Relaxed crystal structures

Ga8As7P (F-43m), relaxed in r2SCAN:
{"group": "F-43m", "cell": {"a": 11.278}, "sites": [["Ga", "16e", 0.1251, 0.1251, 0.1251], ["Ga", "16e", 0.6227, 0.6227, 0.6227], ["As", "4a", 0, 0, 0], ["As", "24g", -0.0001, 0.25, 0.25], ["P", "4b", 0.5, 0.5, 0.5]]}
